Relaxed structures from a DFT study of a Si dangling bond (backed by three Si) near the interface of ZrO2/SiO2 on Si(001)

They can include metastable forms and reference structures, such as a clean host or a free molecule. Learned potentials proposed many of the starting structures, and made any amorphous part.

A periodic cell (H3O130Si122Zr33, charge +1), relaxed in HSE06:
288
Lattice="10.8885 0 0 0 10.8885 0 1.0815 -0.3679 38.1182" pbc="T T T"
O 2.833 2.733 0.217
O 8.323 8.115 0.245
Si 4.02 3.85 0.298
Si 9.477 9.258 0.269
Si 1.606 1.695 0.44
Si 2.018 7.051 0.371
Si 4.097 9.407 0.437
Si 7.141 7.04 0.491
Si 7.404 1.675 0.615
Si 9.026 3.485 0.954
Si 0.264 8.148 1.548
Si 2.83 0.046 1.663
Si 5.63 2.745 1.672
Si 3.042 5.469 1.724
Si 8.316 5.489 1.784
Si 5.618 8.23 1.784
Si 8.498 10.866 1.751
Si 0.131 2.759 1.899
Si 4.271 1.354 3.027
Si 9.83 6.81 3.025
Si 1.556 9.499 3.025
Si 6.997 4.018 3.124
Si 1.595 4.168 3.096
Si 4.371 6.781 3.14
Si 7.049 9.556 3.093
Si 9.796 1.258 3.225
Si 5.648 0.014 4.423
Si 2.943 2.731 4.406
Si 2.945 8.161 4.411
Si 8.429 8.157 4.402
Si 8.388 2.665 4.481
Si 5.716 5.449 4.516
Si 0.235 5.478 4.464
Si 0.297 10.811 4.517
Si 6.996 1.346 5.82
Si 1.626 1.362 5.816
Si 4.303 4.069 5.799
Si 9.757 4.08 5.8
Si 1.591 6.834 5.807
Si 7.093 6.816 5.825
Si 4.304 9.524 5.791
Si 9.759 9.491 5.823
Si 8.386 -0.015 7.143
Si 2.952 5.462 7.14
Si 2.971 0.005 7.184
Si 0.234 2.714 7.157
Si 5.658 2.72 7.167
Si 8.418 5.433 7.191
Si 0.229 8.15 7.188
Si 5.682 8.17 7.156
Si 4.334 1.366 8.548
Si 9.738 1.35 8.505
Si 1.597 4.101 8.501
Si 7.02 4.071 8.525
Si 4.318 6.796 8.517
Si 1.591 9.519 8.525
Si 7.051 9.526 8.524
Si 9.769 6.795 8.561
Si 5.716 0.008 9.887
Si 11.077 -0.033 9.855
Si 8.367 2.695 9.878
Si 2.975 2.771 9.861
Si 5.669 5.433 9.887
Si 11.13 5.429 9.898
Si 2.973 8.17 9.88
Si 8.389 8.162 9.902
Si 1.579 1.37 11.098
Si 9.708 4.076 11.214
Si 1.607 6.809 11.239
Si 7.007 6.804 11.247
Si 4.376 9.525 11.223
Si 7.045 1.345 11.31
Si 4.335 4.094 11.297
Si 9.725 9.525 11.29
Si 2.988 0.079 12.424
Si 11.076 2.644 12.457
Si 2.986 5.507 12.629
Si 8.36 5.452 12.597
Si 11.128 8.16 12.598
Si 8.346 -0.052 12.718
Si 5.694 2.717 12.68
Si 5.699 8.169 12.658
Si 1.545 4.034 13.729
Si 1.687 9.596 13.76
Si 4.294 1.306 13.957
Si 9.795 1.315 13.951
Si 7.029 4.113 14.048
Si 9.747 6.81 13.956
Si 4.272 6.91 14.077
Si 7.019 9.468 14.178
Si 2.634 2.513 15.093
Si 10.948 5.171 15.09
Si 0.572 0.172 15.176
Si 8.734 2.957 15.218
Si 3.294 8.769 15.242
Si 5.868 5.755 15.346
Si 5.112 10.39 15.254
Si 8.259 7.84 15.495
O 1.579 1.379 15.604
O 9.852 4.074 15.677
O 7.079 6.757 15.774
H 0.843 5.791 16.179
O 3.036 3.326 16.436
O 8.179 2.196 16.549
O 11.218 10.24 16.572
H 5.393 -0.07 16.653
O 2.507 8.658 16.704
O 5.141 5.398 16.754
O 8.92 8.098 16.98
Si 1.3 9.366 17.556
O 6.476 3.541 17.936
Si 7.869 2.725 18.049
Si 2.58 3.393 17.988
O 10.045 5.934 18.026
O 1.068 4.008 18.116
Si 5.32 4.643 18.166
Si 9.799 7.522 18.233
O 11.239 8.257 18.241
O 9.225 3.501 18.516
O 2.641 1.913 18.604
O 3.827 4.209 18.653
Si 10.501 4.516 18.685
O 1.975 10.273 18.709
O 7.488 1.517 19.023
O 5.936 5.563 19.346
Si 2.051 0.765 19.557
O 9.035 7.77 19.666
O 11.434 1.244 19.943
O 6.638 10.117 20.039
Si 7.525 0.573 20.32
O 10.703 4.749 20.26
O 9.109 0.257 20.536
O 2.926 0.6 20.899
Si 6.36 5.206 20.87
Si 10.383 1.03 21.128
O 7.808 4.565 21.154
Si 9.195 8.009 21.27
Zr 5.965 8.828 21.357
O 5.269 4.173 21.51
O 6.337 6.674 21.571
O 7.053 1.242 21.705
O 10.362 8.966 21.66
O 3.246 5.777 21.763
O 10.025 2.42 21.948
Zr 9.706 4.478 21.88
O 4.128 8.252 21.978
O 9.314 6.605 22.125
O 7.841 8.583 22.064
O 2.84 3.172 22.233
Si 3.884 4.384 22.279
O 1.538 7.697 22.254
O 11.051 0.297 22.414
Si 3.007 7.199 22.475
O 5.381 10.292 22.654
Zr 3.121 1.052 22.817
O 11.267 4.812 23.228
Zr 0.682 9.243 23.205
Zr 7.562 6.649 23.393
O 2.577 9.981 23.362
Zr 6.568 0.881 23.601
O 4.861 1.948 23.664
O 1.593 1.837 23.817
O 3.847 4.603 23.934
O 6.454 5.038 23.944
Zr 10.422 1.562 24.04
O 8.84 4.894 24.012
O 8.401 2.02 24.09
O 3.332 7.218 24.141
O 5.871 7.629 24.142
Zr 1.839 3.848 24.249
Zr 4.426 9.22 24.222
Zr 10.41 6.048 24.811
O 11.446 7.856 24.774
O 10.629 10.643 24.842
O 8.702 7.461 24.864
O 6.216 10.181 24.979
Zr 7.5 3.641 25.14
Zr 5.019 5.95 25.102
O 3.698 0.331 25.193
O 10.988 3.086 25.354
O 1.359 5.501 25.547
O 6.561 1.708 25.615
Zr 4.52 2.214 25.81
O 2.697 3.039 25.993
O 5.577 4.033 26.063
Zr 2.125 7.33 26.128
O 3.696 8.777 26.13
O 6.681 6.297 26.461
O 3.736 6.043 26.637
O 8.589 9.784 26.619
O 9.767 6.02 26.693
Zr 6.798 -0.214 26.854
Zr 8.285 7.605 26.871
Zr 10.51 10.435 26.903
O 1.461 0.8 27.009
O 7.974 3.768 27.042
O 1.277 9.147 27.003
Zr 3.022 10.482 27.024
O 9.922 1.476 27.166
Zr 0.926 2.742 27.253
O 4.696 0.921 27.461
O 6.482 8.861 27.701
Zr 6.488 4.933 28.021
O 9.974 7.966 28.111
O 1.864 6.873 28.181
O 7.242 1.156 28.299
O 10.373 3.943 28.339
Zr 8.872 2.501 28.531
O 2.235 3.773 28.453
O 4.897 3.699 28.616
Zr 3.346 5.481 28.631
O 8.03 6.191 28.676
Zr 9.963 5.903 28.84
O 5.187 6.422 28.991
O 2.797 9.682 29.011
O 10.615 10.347 29.01
Zr 0.83 8.537 29.114
Zr 5.579 1.885 29.342
O 0.865 1.902 29.541
Zr 5.761 8.359 29.54
O 7.283 3.471 29.56
O 5.375 10.516 29.808
O 3.701 1.527 30.039
O 11.019 6.984 30.256
O 9.208 1.842 30.422
Zr 2.321 2.984 30.363
O 2.83 5.128 30.517
O 7.364 8.25 30.553
Zr 10.865 0.498 30.735
Zr 3.574 10.377 30.676
O 9.546 4.585 31.033
O 0.941 9.382 31.031
O 4.435 8.524 31.097
O 5.851 2.457 31.428
Zr 7.904 3.256 31.547
O 1.932 0.886 31.776
O 1.083 3.688 31.905
Si 7.705 8.452 32.116
O 3.551 3.434 32.204
Si 10.602 4.489 32.234
O 7.05 4.938 32.261
Zr 11.158 7.901 32.298
O 2.428 7.239 32.436
O 9.173 7.909 32.374
O 9.885 0.094 32.456
O 7.453 9.998 32.503
Zr 2.541 5.212 32.63
Si 4.829 2.605 32.686
O 7.87 1.762 32.848
O 11.25 5.853 32.791
O 3.169 9.873 32.909
O 6.536 7.614 32.958
Si 8.423 0.276 33.104
O 4.216 1.155 33.095
Si 2.708 0.513 33.169
O 4.75 5.984 33.171
Zr 4.066 8.001 33.157
Si 6.395 5.966 33.281
O 9.879 3.631 33.432
O 5.423 3.298 34.045
O 11.195 8.707 34.126
O 1.87 0.864 34.479
O 2.428 5.217 34.603
O 8.285 0.084 34.731
O 7.228 5.827 34.686
O 3.411 7.635 35.02
Si 10.022 3.459 35.06
O 11.52 2.914 35.526
O 9.271 7.45 35.455
O 3.501 2.508 35.586
O 8.839 2.494 35.563
Si 5.121 2.777 35.565
Si 2.447 6.464 35.623
Si 10.764 8.128 35.552
O 6.228 1.574 35.731
Si 1.968 1.942 35.686
O 9.62 4.895 35.684
Si 8.475 6.065 35.696
Si 7.835 1.236 35.757
O 11.834 6.987 35.95
O 5.438 3.775 36.827
O 10.803 9.212 36.803
O 1.913 1.165 37.118
O 2.885 5.893 37.092
O 7.775 6.077 37.171
O 8.152 0.719 37.259
H 5.838 9.614 37.355
O 4.114 7.894 38.087

A periodic cell (H3O130Si122Zr33, net moment 1 μB), relaxed in HSE06:
288
Lattice="10.8885 0 0 0 10.8885 0 1.0815 -0.3679 38.1182" pbc="T T T"
O 2.876 2.705 0.178
O 8.327 8.105 0.235
Si 4.045 3.836 0.307
Si 9.472 9.254 0.29
Si 1.625 1.697 0.442
Si 2.017 7.042 0.391
Si 7.196 6.979 0.524
Si 4.116 9.377 0.453
Si 7.496 1.76 0.6
Si 9.148 3.523 0.641
Si 0.256 8.136 1.563
Si 2.844 0.034 1.655
Si 8.491 -0.004 1.739
Si 5.676 2.765 1.679
Si 3.038 5.45 1.732
Si 0.113 2.757 1.838
Si 8.324 5.374 1.787
Si 5.639 8.189 1.783
Si 4.281 1.367 3.008
Si 9.794 6.778 3.007
Si 1.537 9.516 3.026
Si 1.564 4.147 3.076
Si 7.043 9.562 3.079
Si 9.792 1.292 3.194
Si 6.946 4.09 3.161
Si 4.346 6.787 3.151
Si 5.64 0.019 4.411
Si 2.929 2.729 4.392
Si 8.361 2.697 4.447
Si 8.412 8.148 4.386
Si 2.919 8.175 4.409
Si 0.22 5.475 4.452
Si 5.656 5.452 4.546
Si 0.261 10.829 4.506
Si 1.61 1.361 5.805
Si 6.994 1.358 5.799
Si 4.257 4.07 5.816
Si 9.74 4.08 5.79
Si 1.572 6.832 5.8
Si 7.064 6.822 5.822
Si 4.292 9.531 5.784
Si 9.741 9.487 5.81
Si 8.369 -0.013 7.13
Si 0.219 2.718 7.149
Si 2.956 0.008 7.177
Si 5.642 2.72 7.155
Si 8.399 5.437 7.18
Si 2.917 5.461 7.151
Si 0.211 8.149 7.18
Si 5.669 8.179 7.155
Si 4.319 1.37 8.542
Si 9.721 1.351 8.494
Si 1.567 4.105 8.509
Si 7.003 4.073 8.516
Si 4.299 6.8 8.51
Si 1.575 9.519 8.517
Si 7.033 9.537 8.521
Si 9.749 6.798 8.555
Si 11.061 -0.03 9.847
Si 5.698 0.015 9.887
Si 8.351 2.697 9.871
Si 2.958 2.775 9.856
Si 5.652 5.436 9.879
Si 11.104 5.433 9.903
Si 2.956 8.172 9.876
Si 8.371 8.167 9.896
Si 1.564 1.372 11.093
Si 9.688 4.077 11.216
Si 1.59 6.812 11.238
Si 6.991 6.806 11.242
Si 4.358 9.527 11.221
Si 7.03 1.35 11.308
Si 4.32 4.098 11.292
Si 9.71 9.529 11.285
Si 2.971 0.08 12.422
Si 11.062 2.647 12.455
Si 2.971 5.509 12.627
Si 8.341 5.454 12.596
Si 11.112 8.165 12.597
Si 8.333 -0.049 12.716
Si 5.679 2.722 12.678
Si 5.684 8.17 12.655
Si 1.532 4.035 13.73
Si 1.672 9.6 13.764
Si 4.279 1.308 13.953
Si 9.783 1.317 13.952
Si 9.732 6.811 13.954
Si 7.014 4.115 14.051
Si 4.259 6.911 14.077
Si 7.008 9.47 14.175
Si 2.623 2.514 15.092
Si 10.933 5.173 15.087
Si 0.562 0.178 15.179
Si 8.723 2.96 15.217
Si 3.283 8.771 15.239
Si 5.858 5.759 15.347
Si 5.099 10.392 15.25
Si 8.247 7.842 15.494
O 1.567 1.386 15.616
O 9.839 4.078 15.686
O 7.066 6.761 15.787
H 0.825 5.793 16.179
O 3.034 3.323 16.44
O 8.175 2.199 16.557
O 11.21 10.25 16.583
H 5.376 -0.07 16.651
O 2.501 8.664 16.71
O 5.136 5.401 16.763
O 8.912 8.096 16.984
Si 1.295 9.372 17.557
Si 2.581 3.392 17.99
O 6.479 3.548 17.952
O 10.043 5.937 18.042
Si 7.87 2.728 18.054
O 1.069 4.008 18.125
Si 5.318 4.648 18.171
Si 9.794 7.526 18.234
O 11.233 8.262 18.247
O 9.227 3.5 18.527
O 2.641 1.915 18.615
O 3.827 4.207 18.66
Si 10.502 4.518 18.69
O 1.97 10.273 18.719
O 7.489 1.523 19.034
O 5.932 5.568 19.355
Si 2.051 0.765 19.564
O 9.033 7.776 19.673
O 11.436 1.247 19.957
O 6.64 10.12 20.051
Si 7.527 0.577 20.329
O 10.707 4.747 20.268
O 9.111 0.259 20.547
O 2.927 0.6 20.907
Si 6.366 5.208 20.875
Si 10.386 1.031 21.14
O 7.813 4.565 21.158
Si 9.198 8.011 21.275
Zr 5.971 8.828 21.368
O 5.276 4.175 21.519
O 6.346 6.676 21.578
O 7.055 1.244 21.715
O 10.368 8.964 21.669
O 3.251 5.779 21.768
Zr 9.713 4.479 21.887
O 10.029 2.421 21.959
O 4.132 8.252 21.977
O 9.316 6.605 22.128
O 7.847 8.587 22.075
O 2.848 3.171 22.241
Si 3.89 4.386 22.286
O 1.543 7.698 22.261
O 11.05 0.295 22.425
Si 3.013 7.201 22.48
O 5.382 10.294 22.664
Zr 3.13 1.05 22.825
O 11.274 4.812 23.236
Zr 0.686 9.241 23.215
Zr 7.572 6.651 23.404
O 2.582 9.979 23.37
Zr 6.574 0.881 23.613
O 4.869 1.949 23.674
O 1.6 1.834 23.821
O 3.853 4.607 23.939
O 6.463 5.039 23.946
O 8.848 4.895 24.021
Zr 10.429 1.56 24.054
O 8.409 2.017 24.099
O 3.341 7.222 24.146
O 5.879 7.633 24.146
Zr 4.432 9.222 24.235
Zr 1.846 3.846 24.257
Zr 10.416 6.044 24.828
O 11.454 7.852 24.782
O 8.713 7.46 24.874
O 10.636 10.64 24.851
O 6.227 10.179 24.988
Zr 7.506 3.641 25.146
Zr 5.028 5.95 25.107
O 3.708 0.326 25.2
O 10.998 3.085 25.36
O 6.57 1.706 25.624
O 1.37 5.498 25.556
Zr 4.529 2.208 25.824
O 2.707 3.035 25.997
O 5.584 4.031 26.062
Zr 2.134 7.327 26.139
O 3.705 8.775 26.141
O 6.694 6.291 26.461
O 3.746 6.041 26.64
O 8.6 9.781 26.632
O 9.777 6.019 26.707
Zr 6.806 -0.218 26.868
Zr 8.298 7.6 26.886
Zr 10.519 10.435 26.918
O 1.472 0.797 27.01
O 7.985 3.766 27.045
O 1.284 9.143 27.013
Zr 3.029 10.477 27.04
O 9.933 1.476 27.172
Zr 0.937 2.739 27.266
O 4.71 0.91 27.467
O 6.49 8.855 27.704
Zr 6.5 4.928 28.028
O 9.979 7.959 28.132
O 1.886 6.879 28.19
O 7.258 1.156 28.306
O 10.386 3.942 28.339
Zr 8.887 2.502 28.546
O 2.25 3.771 28.456
O 4.913 3.69 28.61
Zr 3.358 5.479 28.641
O 8.033 6.194 28.681
Zr 9.965 5.894 28.874
O 5.201 6.414 28.991
O 2.802 9.69 29.022
O 10.624 10.347 29.018
Zr 0.835 8.533 29.13
Zr 5.598 1.889 29.356
O 0.88 1.897 29.537
Zr 5.774 8.35 29.549
O 7.3 3.474 29.566
O 5.399 10.515 29.815
O 3.719 1.526 30.038
O 11.041 6.974 30.261
O 9.231 1.853 30.431
Zr 2.334 2.979 30.368
O 2.854 5.12 30.52
O 7.378 8.239 30.556
Zr 3.6 10.378 30.685
Zr 10.88 0.496 30.751
O 9.559 4.615 30.988
O 0.932 9.379 31.042
O 4.443 8.514 31.087
O 5.856 2.484 31.425
Zr 7.92 3.259 31.57
O 1.945 0.883 31.774
O 1.08 3.692 31.885
Si 7.715 8.438 32.123
O 3.544 3.422 32.214
Si 10.6 4.498 32.205
O 7.07 4.944 32.269
Zr 11.168 7.902 32.327
O 2.434 7.234 32.438
O 9.182 7.893 32.374
O 9.886 0.097 32.46
O 7.463 9.984 32.503
Zr 2.541 5.205 32.645
Si 4.836 2.609 32.692
O 7.852 1.741 32.825
O 11.253 5.847 32.79
O 3.186 9.866 32.891
O 6.538 7.609 32.957
Si 8.421 0.267 33.115
O 4.238 1.142 33.067
Si 2.728 0.505 33.168
O 4.756 5.977 33.167
Zr 4.075 7.99 33.168
Si 6.401 5.961 33.295
O 9.841 3.623 33.368
O 5.431 3.304 34.042
O 11.189 8.717 34.135
O 1.899 0.834 34.48
O 2.438 5.227 34.603
O 8.273 0.08 34.735
O 7.221 5.835 34.699
Si 10.013 3.448 35.016
O 3.417 7.634 35.016
O 11.522 2.896 35.423
O 9.27 7.454 35.449
O 3.497 2.525 35.547
O 8.814 2.498 35.493
Si 5.121 2.784 35.572
O 9.634 4.901 35.605
Si 2.449 6.468 35.638
Si 10.757 8.135 35.569
O 6.215 1.567 35.71
Si 1.971 1.94 35.674
Si 8.485 6.061 35.703
Si 7.825 1.239 35.766
O 11.834 6.99 35.932
O 5.448 3.78 36.823
O 10.806 9.211 36.814
O 1.927 1.181 37.104
O 2.881 5.898 37.096
O 7.819 6.041 37.181
O 8.143 0.76 37.266
H 5.848 9.584 37.364
O 4.114 7.881 38.093

A periodic cell (H3O130Si122Zr33, charge -1), relaxed in HSE06:
288
Lattice="10.8885 0 0 0 10.8885 0 1.0815 -0.3679 38.1182" pbc="T T T"
O 2.86 2.708 0.168
O 8.319 8.106 0.235
Si 9.232 3.63 0.338
Si 4.036 3.831 0.323
Si 9.452 9.267 0.314
Si 2.002 7.049 0.413
Si 1.584 1.73 0.457
Si 7.222 6.946 0.547
Si 4.104 9.381 0.469
Si 7.586 1.877 0.593
Si 0.234 8.136 1.58
Si 2.822 0.05 1.655
Si 8.471 0.034 1.729
Si 5.69 2.769 1.674
Si 3.016 5.444 1.742
Si 10.902 2.803 1.785
Si 8.351 5.294 1.751
Si 5.638 8.178 1.777
Si 4.274 1.38 2.997
Si 9.757 6.755 2.993
Si 1.524 9.522 3.03
Si 1.52 4.124 3.052
Si 7.035 9.573 3.063
Si 9.797 1.306 3.178
Si 6.933 4.115 3.155
Si 4.332 6.79 3.152
Si 5.626 0.022 4.4
Si 2.906 2.731 4.377
Si 8.347 2.702 4.423
Si 0.204 5.473 4.44
Si 8.395 8.147 4.372
Si 2.905 8.178 4.407
Si 5.636 5.451 4.547
Si 0.24 10.832 4.503
Si 1.595 1.362 5.798
Si 6.984 1.364 5.785
Si 4.232 4.071 5.81
Si 9.722 4.079 5.777
Si 1.554 6.829 5.792
Si 7.046 6.826 5.815
Si 4.28 9.536 5.778
Si 9.724 9.483 5.802
Si 8.353 -0.012 7.12
Si 0.202 2.72 7.141
Si 5.626 2.72 7.144
Si 2.897 5.461 7.148
Si 2.942 0.011 7.171
Si 8.384 5.438 7.171
Si 11.083 8.147 7.173
Si 5.655 8.182 7.151
Si 4.306 1.371 8.537
Si 9.706 1.352 8.487
Si 1.548 4.106 8.505
Si 6.988 4.073 8.507
Si 4.283 6.801 8.504
Si 1.56 9.519 8.51
Si 7.019 9.541 8.518
Si 9.734 6.796 8.55
Si 11.047 -0.029 9.84
Si 5.684 0.017 9.886
Si 8.337 2.698 9.866
Si 2.944 2.777 9.851
Si 5.638 5.437 9.873
Si 11.087 5.433 9.902
Si 2.941 8.173 9.872
Si 8.358 8.169 9.891
Si 1.55 1.372 11.089
Si 9.672 4.076 11.216
Si 1.575 6.813 11.236
Si 6.977 6.807 11.237
Si 4.344 9.528 11.219
Si 7.017 1.352 11.306
Si 4.306 4.099 11.288
Si 9.697 9.53 11.281
Si 2.956 0.081 12.42
Si 11.05 2.647 12.454
Si 2.958 5.511 12.626
Si 8.327 5.455 12.594
Si 11.099 8.168 12.596
Si 8.321 -0.047 12.714
Si 5.666 2.725 12.675
Si 5.672 8.171 12.653
Si 1.521 4.036 13.731
Si 1.659 9.601 13.766
Si 4.266 1.31 13.95
Si 9.771 1.319 13.953
Si 9.719 6.812 13.952
Si 7.001 4.116 14.051
Si 4.248 6.91 14.079
Si 6.997 9.47 14.173
Si 2.613 2.515 15.094
Si 10.919 5.173 15.085
Si 0.551 0.182 15.182
Si 8.711 2.962 15.218
Si 3.273 8.773 15.238
Si 5.088 10.394 15.247
Si 5.85 5.761 15.348
Si 8.236 7.843 15.494
O 1.556 1.389 15.626
O 9.825 4.08 15.693
O 7.056 6.764 15.798
H 0.808 5.794 16.18
O 3.029 3.32 16.447
O 8.165 2.205 16.564
O 11.202 10.258 16.592
H 5.362 -0.069 16.65
O 2.495 8.671 16.716
O 5.134 5.398 16.77
O 8.904 8.095 16.989
Si 1.289 9.378 17.561
Si 2.576 3.393 17.995
O 6.472 3.545 17.976
Si 7.866 2.73 18.061
O 1.065 4.01 18.134
O 10.039 5.941 18.057
Si 5.313 4.65 18.179
Si 9.788 7.531 18.237
O 11.227 8.268 18.252
O 9.223 3.503 18.537
O 2.636 1.919 18.63
O 3.821 4.21 18.668
Si 10.498 4.52 18.698
O 1.963 10.276 18.729
O 7.494 1.521 19.043
O 5.926 5.572 19.364
Si 2.047 0.766 19.575
O 9.03 7.785 19.68
O 11.433 1.248 19.972
O 6.638 10.123 20.066
Si 7.526 0.58 20.342
O 10.706 4.745 20.277
O 9.109 0.261 20.565
O 2.924 0.601 20.92
Si 6.368 5.213 20.883
Si 10.384 1.034 21.156
O 7.814 4.567 21.165
Si 9.199 8.016 21.282
Zr 5.971 8.832 21.385
O 5.278 4.181 21.529
O 6.352 6.681 21.585
O 7.052 1.249 21.726
O 10.372 8.964 21.68
O 3.251 5.783 21.778
Zr 9.714 4.483 21.898
O 10.029 2.424 21.973
O 4.13 8.255 21.972
O 9.316 6.608 22.132
O 7.851 8.593 22.087
O 2.853 3.174 22.253
Si 3.892 4.392 22.297
O 1.544 7.7 22.274
O 11.045 0.296 22.44
Si 3.015 7.207 22.489
O 5.378 10.301 22.678
Zr 3.136 1.051 22.838
O 11.278 4.813 23.247
Zr 0.686 9.243 23.23
Zr 7.577 6.658 23.415
O 2.583 9.98 23.381
Zr 6.577 0.885 23.628
O 4.873 1.954 23.688
O 1.603 1.834 23.829
O 3.854 4.616 23.948
O 8.851 4.899 24.031
O 6.467 5.046 23.951
Zr 10.432 1.561 24.073
O 8.411 2.019 24.11
O 5.882 7.642 24.15
O 3.347 7.231 24.153
Zr 1.85 3.847 24.269
Zr 4.433 9.231 24.254
Zr 10.419 6.045 24.845
O 11.458 7.853 24.795
O 8.719 7.464 24.884
O 10.639 10.641 24.865
O 6.234 10.184 25.001
Zr 5.033 5.956 25.116
O 3.714 0.327 25.208
Zr 7.507 3.645 25.157
O 11.004 3.087 25.372
O 6.575 1.71 25.636
O 1.376 5.501 25.568
Zr 4.534 2.208 25.842
O 2.713 3.036 26.006
O 5.588 4.033 26.063
Zr 2.14 7.329 26.155
O 3.709 8.778 26.156
O 6.701 6.291 26.464
O 3.752 6.044 26.645
O 8.604 9.785 26.647
O 9.783 6.023 26.721
Zr 6.808 -0.215 26.886
Zr 8.305 7.602 26.902
Zr 10.522 10.44 26.939
O 1.478 0.799 27.013
O 1.286 9.145 27.026
O 7.992 3.77 27.051
Zr 3.03 10.478 27.059
O 9.937 1.48 27.183
Zr 0.943 2.741 27.286
O 4.719 0.903 27.475
O 6.493 8.855 27.71
Zr 6.509 4.93 28.038
O 9.981 7.961 28.15
O 1.905 6.89 28.203
O 7.268 1.162 28.317
O 10.395 3.947 28.342
O 2.259 3.775 28.463
Zr 8.896 2.508 28.567
O 4.925 3.687 28.608
Zr 3.367 5.482 28.657
O 8.032 6.206 28.687
Zr 9.963 5.892 28.905
O 5.213 6.411 28.995
O 2.8 9.707 29.038
O 10.627 10.353 29.03
Zr 0.837 8.535 29.149
Zr 5.613 1.899 29.377
O 0.89 1.898 29.534
O 7.313 3.483 29.576
Zr 5.785 8.348 29.562
O 5.419 10.52 29.825
O 3.73 1.532 30.039
O 11.054 6.969 30.266
O 9.249 1.866 30.445
Zr 2.34 2.98 30.38
O 2.873 5.117 30.528
O 7.39 8.244 30.562
Zr 3.622 10.386 30.698
Zr 10.888 0.498 30.773
O 9.564 4.644 30.957
O 4.443 8.509 31.076
O 0.915 9.379 31.058
O 5.854 2.515 31.427
Zr 7.932 3.267 31.603
O 1.95 0.885 31.777
O 1.072 3.7 31.871
Si 7.718 8.431 32.135
O 3.531 3.414 32.231
Si 10.591 4.507 32.191
O 7.076 4.952 32.281
O 2.431 7.233 32.443
O 9.181 7.874 32.379
Zr 11.17 7.905 32.359
O 9.88 0.103 32.468
O 7.47 9.972 32.519
Si 4.837 2.615 32.703
Zr 2.533 5.202 32.666
O 7.827 1.72 32.805
O 11.25 5.845 32.793
O 3.196 9.863 32.875
O 4.252 1.131 33.042
O 6.526 7.607 32.95
Si 8.415 0.263 33.136
Si 2.739 0.501 33.172
O 4.75 5.973 33.167
Zr 4.074 7.984 33.18
O 9.801 3.619 33.316
Si 6.395 5.962 33.309
O 5.433 3.306 34.048
O 11.174 8.736 34.146
O 1.922 0.801 34.489
O 2.439 5.244 34.611
O 7.198 5.861 34.715
O 8.266 0.089 34.75
Si 10.001 3.452 34.999
O 3.413 7.642 35.014
O 11.527 2.883 35.297
O 8.768 2.525 35.42
O 9.254 7.479 35.448
O 3.488 2.533 35.518
O 9.636 4.937 35.503
Si 5.112 2.784 35.585
Si 10.741 8.154 35.589
O 6.2 1.562 35.708
Si 1.962 1.942 35.662
Si 8.485 6.074 35.703
Si 2.44 6.481 35.655
Si 7.819 1.258 35.784
O 11.825 7.005 35.917
O 5.435 3.782 36.829
O 10.8 9.221 36.83
O 1.917 1.198 37.092
O 2.871 5.915 37.105
O 7.847 6.024 37.186
O 8.161 0.822 37.279
H 5.829 9.585 37.373
O 4.098 7.886 38.105
